Relaxed structures from a DFT study of a regular O atom near the interface of amorphous Al2O3 on bixbyite In2O3(001)

They can include metastable forms and reference structures, such as a clean host or a free molecule. Learned potentials proposed many of the starting structures, and made any amorphous part.

A reaction's end (Al44HIn48O138, charge +1), relaxed in HSE06:
231
Lattice="10.1571 0 0 0 10.1571 0 0 0 26.5713" pbc="T T T"
O 1.906 4.42 0.136
O 6.484 4.014 0.195
O 3.855 9.528 0.259
In 2.653 7.761 0.946
In 0.102 4.929 1.055
In 0.194 9.825 1.126
In 7.855 2.686 1.166
In 7.607 7.737 1.176
In 5.274 0.553 1.272
In 2.713 2.851 1.275
In 5.346 5.444 1.272
O 9.3 1.239 2.121
O 1.203 6.421 2.121
O 6.302 9.087 2.137
O 4.192 4.062 2.263
O 4.003 6.81 2.317
O 1.726 9.15 2.403
O 3.647 1.346 2.535
O 8.751 4.141 2.487
O 6.787 6.339 2.541
O 9.074 8.654 2.488
O 6.48 1.722 2.645
O 1.36 3.667 2.675
In 2.658 5.265 3.347
In 7.817 0.127 3.356
In 9.978 2.691 3.703
In 0.486 7.745 3.662
In 5.518 7.765 3.691
In 4.913 2.687 3.786
In 2.662 0.161 4.003
In 7.797 5.228 4.076
O 1.353 1.715 4.832
O 6.444 3.688 4.834
O 9.108 6.811 4.812
O 4.002 8.734 4.76
O 8.747 1.285 4.876
O 3.658 4.146 4.921
O 1.728 6.373 4.885
O 6.786 9.192 4.861
O 6.323 6.445 5.244
O 1.252 9.122 5.198
O 4.095 1.339 5.274
O 9.209 4.043 5.269
In 0.157 0.507 6.232
In 2.688 2.715 6.244
In 7.779 2.708 6.247
In 0.155 5.595 6.245
In 2.672 7.794 6.231
In 7.758 7.787 6.226
In 5.229 9.979 6.222
In 5.224 4.912 6.258
O 6.341 1.374 7.184
O 1.275 4.062 7.217
O 4.097 6.453 7.204
O 9.186 9.132 7.177
O 3.645 9.22 7.547
O 1.719 1.294 7.586
O 9.124 1.74 7.645
O 6.803 4.139 7.567
O 8.736 6.375 7.563
O 1.338 6.83 7.649
O 6.411 8.766 7.625
O 4.031 3.678 7.68
In 7.758 0.181 8.408
In 2.688 5.259 8.447
In 0.502 2.718 8.774
In 5.58 2.722 8.787
In 4.867 7.809 8.76
In 9.955 7.802 8.77
In 2.683 0.184 9.115
In 7.775 5.264 9.104
O 6.421 6.842 9.84
O 6.802 1.308 9.936
O 4.022 1.752 9.939
O 9.126 3.687 9.879
O 1.335 8.778 9.891
O 8.731 9.229 9.933
O 1.716 4.146 9.992
O 3.642 6.404 9.969
O 6.376 4.086 10.312
O 9.202 6.452 10.335
O 4.091 9.173 10.316
O 1.261 1.384 10.358
In 5.206 0.553 11.319
In 7.798 2.737 11.283
In 0.153 4.905 11.313
In 5.26 5.631 11.287
In 2.688 7.842 11.304
In 7.732 7.811 11.279
In 0.124 10.019 11.301
In 2.686 2.707 11.352
O 4.14 4.067 12.183
O 6.297 9.162 12.221
O 9.189 1.395 12.381
O 1.25 6.45 12.358
O 6.43 1.834 12.619
O 6.811 6.387 12.609
O 9.1 8.793 12.635
O 8.778 4.141 12.654
O 4.035 6.902 12.689
O 1.683 9.216 12.657
O 1.382 3.678 12.774
O 3.627 1.342 12.853
In 7.683 0.158 13.419
In 2.754 5.299 13.406
In 4.94 2.774 13.831
In 0.396 7.772 13.787
In 10.008 2.753 13.925
In 5.523 7.774 13.92
In 7.896 5.331 14.161
In 2.558 0.092 14.27
O 3.936 4.35 14.843
O 8.941 6.995 14.88
O 6.984 8.983 14.861
O 4.17 9.103 14.984
O 1.07 1.431 15.097
O 6.742 3.602 15.064
O 8.686 1.137 15.199
O 5.812 1.306 15.184
O 6.156 6.196 15.266
O 2.131 6.282 15.264
O 9.372 4.167 15.371
O 1.115 8.917 15.432
Al 7.275 2.036 15.783
Al 7.984 8.076 15.921
Al 4.778 0.214 16.053
Al 10.139 0.181 16.09
Al 5.981 4.745 16.204
O 3.348 1.213 16.297
Al 3.097 4.973 16.304
O 1.653 3.9 16.459
Al 1.706 7.334 16.66
Al 1.908 2.108 16.754
Al 0.091 4.782 16.753
O 9.126 9.055 16.901
O 4.639 4.093 17.166
O 0.172 6.509 17.247
O 7.033 7.646 17.35
O 7.438 4.887 17.369
O 0.617 1.083 17.539
O 5.638 10.005 17.518
O 7.345 2.095 17.557
O 3.037 6.238 17.607
O 1.426 8.54 17.997
Al 9.826 8.104 18.317
Al 8.004 3.524 18.403
O 9.782 3.966 18.371
Al 7.432 6.314 18.376
Al 5.86 8.455 18.45
O 2.416 2.78 18.53
Al 4.138 3.206 18.588
Al 6.543 0.876 18.705
O 4.191 8.211 18.94
O 5.917 6.465 19.226
Al 0.728 0.673 19.267
Al 3.829 6.396 19.289
Al 2.575 8.718 19.29
O 5.007 1.813 19.392
O 8.746 6.946 19.421
Al 1.077 3.551 19.458
O 6.819 9.428 19.561
O 9.718 9.488 19.613
O 6.905 3.899 19.715
O 4.189 4.547 19.719
O 2.423 0.238 19.778
O 7.705 1.44 20.07
O 2.217 7.228 20.137
O 0.259 2.137 20.193
O 1.799 4.672 20.628
Al 5.885 5.252 20.603
Al 8.212 9.83 20.648
Al 3.933 0.969 20.739
Al 6.467 2.553 20.925
O 4.386 6.319 21.196
Al 8.487 6.798 21.228
Al 1.562 6.266 21.438
O 3.062 2.349 21.523
Al 3.597 4.153 21.476
Al 9.241 2.241 21.583
O 7.245 5.689 21.691
O 5.52 1.198 21.753
O 5.415 3.907 21.79
O 7.835 8.38 21.795
O 3.741 9.448 21.769
O 9.999 6.148 21.941
O 9.137 0.509 22.031
O 7.747 2.961 22.112
Al 3.992 7.682 22.205
O 0.168 3.33 22.554
O 2.366 7.229 22.774
Al 1.842 2.729 22.866
O 1.468 0.839 22.994
O 2.756 4.363 23.044
Al 6.904 4.241 23.082
Al 2.966 10.154 23.155
Al 9.944 4.935 23.33
Al 10.105 0.021 23.405
Al 6.9 8.324 23.352
Al 5.704 1.21 23.496
O 5.186 7.761 23.529
O 0.147 8.521 23.955
O 6.856 10.038 24.01
O 8.423 4.729 24.117
O 4.066 0.92 24.152
O 6.135 2.748 24.185
O 6.117 5.402 24.178
O 7.938 7.441 24.441
O 0.941 5.734 24.466
Al 1.686 7.481 24.49
O 2.63 9.188 24.598
O 1.671 2.883 24.651
O 9.45 0.997 24.789
Al 4.839 6.347 24.943
Al 2.371 4.578 24.963
H 3.402 8.712 24.98
Al 7.504 5.848 25.236
Al 7.88 0.349 25.411
O 4.14 4.638 25.445
O 3.215 6.962 25.444
Al 9.425 7.825 25.432
Al 0.408 2.17 25.628
Al 5.304 3.31 25.625
Al 3.216 0.661 25.808
O 6.058 6.732 26.305
O 0.89 8.015 26.274
O 8.609 9.17 26.356
O 6.902 1.181 26.542
O 4.203 2.074 26.455
O 8.804 6.358 26.519
O 1.549 1.087 26.555
O 9.54 3.188 26.563

A reaction's end (Al44HIn48O138, charge +1), relaxed in HSE06:
231
Lattice="10.1571 0 0 0 10.1571 0 0 0 26.5713" pbc="T T T"
O 1.573 1.105 0.035
O 1.905 4.443 0.145
O 6.446 3.982 0.205
O 3.971 9.501 0.174
In 0.068 4.896 1.031
In 2.503 7.526 0.986
In 0.203 9.806 1.114
In 7.866 2.683 1.155
In 2.705 2.808 1.236
In 7.604 7.737 1.166
In 5.329 0.633 1.26
In 5.33 5.42 1.271
O 9.306 1.22 2.117
O 6.278 9.096 2.109
O 1.126 6.349 2.165
O 4.181 4.013 2.256
O 3.965 6.75 2.326
O 1.747 9.081 2.369
O 3.67 1.283 2.497
O 8.746 4.128 2.48
O 6.772 6.336 2.534
O 9.07 8.642 2.491
O 6.509 1.737 2.659
O 1.367 3.61 2.663
In 7.824 0.112 3.354
In 2.638 5.193 3.374
In 9.979 2.664 3.701
In 0.465 7.729 3.684
In 5.512 7.755 3.679
In 4.912 2.667 3.788
In 2.669 0.124 3.981
In 7.787 5.214 4.071
O 1.362 1.683 4.823
O 6.44 3.676 4.836
O 9.095 6.791 4.818
O 3.998 8.708 4.755
O 6.781 9.175 4.847
O 8.749 1.267 4.877
O 3.657 4.113 4.929
O 1.72 6.347 4.886
O 6.314 6.431 5.237
O 1.251 9.102 5.185
O 4.094 1.314 5.255
O 9.208 4.025 5.258
In 0.159 0.489 6.232
In 2.688 2.684 6.25
In 7.778 2.694 6.247
In 2.671 7.772 6.231
In 7.749 7.771 6.228
In 5.227 9.962 6.22
In 5.225 4.897 6.263
In 0.147 5.573 6.252
O 6.338 1.36 7.178
O 1.274 4.042 7.214
O 4.095 6.437 7.204
O 9.183 9.117 7.171
O 3.641 9.206 7.541
O 1.716 1.274 7.585
O 9.124 1.726 7.642
O 6.804 4.126 7.567
O 8.732 6.362 7.564
O 1.333 6.814 7.647
O 6.407 8.754 7.621
O 4.03 3.66 7.678
In 7.756 0.171 8.409
In 2.688 5.245 8.449
In 0.498 2.707 8.779
In 5.58 2.712 8.792
In 4.863 7.799 8.764
In 9.954 7.792 8.773
In 2.683 0.173 9.118
In 7.772 5.256 9.11
O 6.42 6.838 9.841
O 6.801 1.302 9.935
O 4.019 1.744 9.939
O 9.123 3.68 9.88
O 1.334 8.77 9.891
O 8.731 9.222 9.93
O 1.712 4.138 9.99
O 3.639 6.398 9.969
O 6.373 4.082 10.312
O 9.2 6.446 10.335
O 4.091 9.167 10.315
O 1.261 1.377 10.356
In 5.201 0.551 11.327
In 7.795 2.734 11.289
In 0.151 4.901 11.318
In 5.258 5.629 11.294
In 2.687 7.839 11.31
In 7.731 7.809 11.285
In 0.123 10.016 11.306
In 2.684 2.703 11.356
O 4.136 4.066 12.181
O 6.298 9.162 12.223
O 9.188 1.395 12.38
O 1.246 6.451 12.362
O 6.425 1.835 12.621
O 6.81 6.388 12.611
O 9.101 8.791 12.635
O 8.772 4.143 12.655
O 4.036 6.902 12.691
O 1.685 9.217 12.66
O 1.375 3.677 12.768
O 3.626 1.342 12.852
In 7.683 0.16 13.423
In 2.748 5.3 13.408
In 4.936 2.778 13.84
In 0.401 7.777 13.798
In 10.003 2.758 13.932
In 5.521 7.779 13.93
In 7.895 5.339 14.165
In 2.556 0.099 14.279
O 3.906 4.336 14.838
O 8.94 7.005 14.883
O 6.989 8.987 14.864
O 4.172 9.112 14.986
O 1.071 1.445 15.101
O 6.739 3.613 15.069
O 8.686 1.151 15.198
O 5.811 1.31 15.188
O 6.147 6.197 15.268
O 2.143 6.304 15.268
O 9.371 4.183 15.371
O 1.114 8.934 15.436
Al 7.272 2.046 15.783
Al 7.994 8.092 15.931
Al 4.777 0.22 16.062
Al 10.145 0.199 16.099
Al 6.002 4.757 16.225
O 3.347 1.222 16.298
Al 3.097 4.984 16.307
O 1.648 3.917 16.455
Al 1.709 7.341 16.675
Al 1.912 2.128 16.76
Al 0.088 4.797 16.758
O 9.131 9.075 16.91
O 4.642 4.117 17.163
O 0.169 6.525 17.246
O 7.453 4.901 17.378
O 7.046 7.654 17.355
O 0.622 1.105 17.547
O 5.638 10.005 17.524
O 7.34 2.114 17.553
O 3.02 6.242 17.623
O 1.435 8.551 18.01
Al 9.834 8.132 18.331
Al 8.014 3.529 18.415
O 9.788 3.984 18.378
Al 7.457 6.33 18.389
O 2.42 2.817 18.531
Al 5.868 8.452 18.47
Al 4.143 3.235 18.593
Al 6.537 0.89 18.702
O 4.189 8.215 18.944
Al 0.735 0.71 19.282
Al 3.798 6.415 19.308
O 5.952 6.511 19.253
Al 2.582 8.75 19.306
O 5.011 1.84 19.38
O 8.769 6.969 19.431
Al 1.089 3.591 19.471
O 6.824 9.449 19.566
O 9.727 9.522 19.622
O 6.917 3.937 19.718
O 4.206 4.585 19.715
O 2.433 0.273 19.778
O 7.71 1.473 20.044
O 0.27 2.177 20.21
O 2.218 7.272 20.174
O 1.813 4.725 20.631
Al 5.899 5.288 20.609
Al 8.215 9.867 20.65
Al 3.943 1.005 20.748
Al 6.488 2.583 20.915
O 4.377 6.337 21.214
Al 8.504 6.825 21.237
O 3.088 2.413 21.494
Al 3.613 4.202 21.478
Al 1.583 6.308 21.49
Al 9.272 2.274 21.617
O 5.547 1.223 21.727
O 7.256 5.721 21.709
O 5.431 3.939 21.793
O 7.843 8.405 21.794
O 3.753 9.474 21.768
O 9.121 0.539 22.043
O 10.014 6.186 21.962
O 7.763 2.988 22.107
Al 4.011 7.721 22.218
O 0.183 3.379 22.577
Al 1.858 2.751 22.843
O 2.396 7.295 22.825
O 1.454 0.898 22.856
O 2.751 4.402 23.044
Al 6.913 4.261 23.078
Al 2.919 10.147 23.154
Al 6.909 8.338 23.343
Al 10.145 0.032 23.385
Al 9.962 4.985 23.355
Al 5.709 1.224 23.469
O 5.205 7.76 23.54
O 0.117 8.527 23.944
O 6.856 10.048 24.009
O 4.067 0.961 24.075
O 8.429 4.75 24.122
O 6.144 2.755 24.179
O 6.107 5.393 24.201
O 7.924 7.442 24.441
O 0.958 5.78 24.494
Al 1.779 7.683 24.547
O 2.462 9.393 24.633
O 1.704 2.864 24.651
O 9.486 0.99 24.788
Al 4.829 6.366 24.944
Al 2.346 4.598 24.954
Al 7.499 5.858 25.228
Al 7.909 0.342 25.39
O 4.116 4.657 25.445
Al 9.43 7.806 25.4
O 3.246 7.04 25.534
Al 0.433 2.156 25.624
Al 5.277 3.311 25.597
Al 3.156 0.606 25.665
H 4.324 8.818 26.159
O 6.041 6.747 26.318
O 0.863 8.029 26.3
O 8.611 9.155 26.345
O 4.195 2.018 26.415
O 6.944 1.176 26.535
O 9.544 3.17 26.544
O 8.794 6.347 26.516
